Relaxed structures from a DFT study of gaseous SiMeI2; name: diiodo(methyl)silicon

They can include metastable forms and fragments. An ion may have rearranged or come apart. Learned potentials proposed many of the starting structures.

The neutral form of SiMeI2 (1 C, 3 H, 2 I and 1 Si atoms, doublet), relaxed in ωB97X-D3(BJ):
7
pbc="F F F"
Si -0.624 -0.635 0.563
C 0.696 0.608 0.1
H 0.496 1.564 0.588
H 1.678 0.242 0.407
H 0.694 0.754 -0.983
I -2.784 0.207 -0.137
I -0.156 -2.74 -0.539

The cation of SiMeI2 (1 C, 3 H, 2 I and 1 Si atoms, charge +1, singlet), relaxed in ωB97X-D3(BJ):
7
pbc="F F F"
Si -0.62 -0.578 0.175
C 0.699 0.642 -0.158
H 0.494 1.578 0.366
H 1.674 0.242 0.125
H 0.704 0.844 -1.236
I -2.794 0.12 0.562
I -0.155 -2.847 0.165

The anion of SiMeI2 (1 C, 3 H, 2 I and 1 Si atoms, charge -1, singlet), relaxed in ωB97X-D3(BJ):
7
pbc="F F F"
Si 0.475 0.68 0.983
C -0.079 0.278 -0.813
H -0.473 -0.733 -0.931
H 0.782 0.4 -1.481
H -0.853 0.996 -1.11
I 1.88 -1.485 1.269
I -1.733 -0.135 2.082
